Relaxed structures from a DFT study of perovskite BaTiO3 with 1 Al for Ti and 1 Ta for Ti in 8 formula units; lowest arrangement found, stress-free

They can include metastable forms, forms that only their symmetry keeps from distorting, and reference structures, such as a clean host or a free molecule. Many lattices were held, and may come from another functional. Learned potentials proposed many of the starting structures, and made any amorphous part.

A crystal, started in the perovskite structure (1 Al, 8 Ba, 24 O, 1 Ta and 6 Ti atoms), loosely relaxed in PBEsol with the lattice free:
40
Lattice="7.971 -0.0036 -0.0027 -0.0036 7.9526 0.0003 -0.0027 0.0003 7.9763" pbc="T T T"
O 5.929 1.929 0.031
O 5.937 5.906 0.027
Ti 6.028 1.879 1.89
Ti 5.993 5.856 1.922
O 1.937 0.004 1.975
Ti 2.042 1.877 1.964
O 3.892 1.955 1.993
O 7.889 1.952 1.991
O 1.935 3.949 1.975
O 5.92 3.954 2
Ti 2.011 5.845 1.968
O 3.921 5.926 1.983
O 7.891 5.925 1.982
O 5.918 7.925 2
Ba 7.945 3.968 3.949
Ba 7.944 7.842 3.946
O 1.942 1.945 3.976
O 5.928 1.93 4.031
Ba 3.964 3.971 3.957
O 1.95 5.918 3.966
O 5.936 5.908 4.001
Ba 3.963 7.84 3.954
Ti 5.954 1.982 5.878
Ti 5.95 5.965 5.906
Ta 1.964 1.931 5.957
O 3.945 1.921 5.981
O 7.931 1.919 5.979
O 1.956 3.927 5.966
O 5.943 3.87 5.987
Al 1.963 5.907 5.957
O 3.954 5.9 5.971
O 7.923 5.898 5.969
O 1.954 7.89 5.966
O 5.942 7.878 5.987
Ba 3.971 3.963 7.946
Ba 7.943 3.961 7.945
Ba 3.968 7.837 7.948
Ba 7.944 7.835 7.946
O 1.942 1.945 7.963
O 1.949 5.918 7.97

A crystal, started in the perovskite structure (AlBa8TaTi6O24), relaxed in PBEsol with the lattice free:
{"group": "Cm", "cell": {"a": 11.264, "b": 11.258, "c": 7.98, "beta": 90.09}, "sites": [["Al", "2a", 0.2503, 0.5, 0.7497], ["Ba", "2a", 0.4993, 0, 0.5087], ["Ba", "2a", 0.4995, 0, 0.9951], ["Ba", "2a", 0.4998, 0.5, 0.5085], ["Ba", "2a", 0.4999, 0.5, 0.9954], ["Ba", "4b", 0.2492, 0.2493, 0.5084], ["Ba", "4b", 0.2494, 0.2494, 0.9953], ["O", "2a", 0.2511, 0.5, 0.4988], ["O", "2a", 0.2512, 0.5, 0.9983], ["O", "2a", 0.2535, 0, 0.4933], ["O", "2a", 0.2536, 0, 0.9929], ["O", "4b", 0.0022, 0.2487, 0.4915], ["O", "4b", 0.0022, 0.2487, 0.9951], ["O", "4b", 0.1261, 0.3744, 0.7482], ["O", "4b", 0.1273, 0.3742, 0.2477], ["O", "4b", 0.1288, 0.1229, 0.7467], ["O", "4b", 0.1299, 0.1232, 0.2461], ["O", "4b", 0.3769, 0.3748, 0.7482], ["O", "4b", 0.3774, 0.3756, 0.2477], ["O", "4b", 0.3779, 0.1261, 0.7467], ["O", "4b", 0.3806, 0.1276, 0.2461], ["Ta", "2a", 0.2503, 0.5, 0.2494], ["Ti", "2a", 0.241, 0, 0.2578], ["Ti", "2a", 0.2455, 0, 0.7579], ["Ti", "4b", 0.4955, 0.2457, 0.2585], ["Ti", "4b", 0.4976, 0.2475, 0.7594]]}

A crystal, started in the perovskite structure (AlBa8TaTi6O24), relaxed in r2SCAN+rVV10 with the lattice free:
{"group": "Cm", "cell": {"a": 11.296, "b": 11.289, "c": 8.01, "beta": 90.1}, "sites": [["Al", "2a", 0.2501, 0.5, 0.75], ["Ba", "2a", 0.4996, 0.5, 0.5084], ["Ba", "2a", 0.4996, 0, 0.5085], ["Ba", "2a", 0.4998, 0, 0.9953], ["Ba", "2a", 0.4998, 0.5, 0.9955], ["Ba", "4b", 0.2493, 0.2496, 0.5082], ["Ba", "4b", 0.2495, 0.2497, 0.9954], ["O", "2a", 0.2511, 0.5, 0.4983], ["O", "2a", 0.2511, 0.5, 0.9989], ["O", "2a", 0.2534, 0, 0.4924], ["O", "2a", 0.2535, 0, 0.9921], ["O", "4b", 0.0021, 0.2488, 0.4906], ["O", "4b", 0.0021, 0.2487, 0.9943], ["O", "4b", 0.1265, 0.3748, 0.7483], ["O", "4b", 0.1274, 0.3745, 0.2478], ["O", "4b", 0.1291, 0.1227, 0.7467], ["O", "4b", 0.1299, 0.1229, 0.2461], ["O", "4b", 0.3766, 0.3751, 0.7483], ["O", "4b", 0.3771, 0.3757, 0.2478], ["O", "4b", 0.3782, 0.1264, 0.7468], ["O", "4b", 0.3809, 0.128, 0.2462], ["Ta", "2a", 0.2503, 0.5, 0.2495], ["Ti", "2a", 0.2407, 0, 0.2583], ["Ti", "2a", 0.245, 0, 0.7585], ["Ti", "4b", 0.4954, 0.2456, 0.259], ["Ti", "4b", 0.4973, 0.2473, 0.7601]]}

A crystal, started in the perovskite structure (AlBa8TaTi6O24), relaxed in LDA with the lattice free:
{"group": "Cm", "cell": {"a": 11.168, "b": 11.166, "c": 7.886, "beta": 90.03}, "sites": [["Al", "2a", 0.2505, 0.5, 0.7494], ["Ba", "2a", 0.0005, 0, 0.5074], ["Ba", "2a", 0.0006, 0, 0.9947], ["Ba", "2a", 0.4992, 0, 0.5075], ["Ba", "2a", 0.4994, 0, 0.9945], ["Ba", "4b", 0.2496, 0.2491, 0.5073], ["Ba", "4b", 0.2498, 0.2492, 0.9947], ["O", "2a", 0.251, 0.5, 0.5003], ["O", "2a", 0.2511, 0.5, 0.9974], ["O", "2a", 0.2531, 0, 0.4956], ["O", "2a", 0.2532, 0, 0.9952], ["O", "4b", 0.002, 0.2489, 0.9974], ["O", "4b", 0.002, 0.2489, 0.4938], ["O", "4b", 0.1258, 0.3744, 0.7486], ["O", "4b", 0.1269, 0.374, 0.2482], ["O", "4b", 0.128, 0.1234, 0.7475], ["O", "4b", 0.1292, 0.1236, 0.2471], ["O", "4b", 0.3767, 0.3747, 0.7486], ["O", "4b", 0.3769, 0.1255, 0.7475], ["O", "4b", 0.3774, 0.3754, 0.2482], ["O", "4b", 0.3797, 0.127, 0.2471], ["Ta", "2a", 0.2505, 0.5, 0.2494], ["Ti", "2a", 0.2425, 0, 0.255], ["Ti", "2a", 0.2475, 0, 0.7551], ["Ti", "4b", 0.4964, 0.2462, 0.2555], ["Ti", "4b", 0.4988, 0.2484, 0.7562]]}
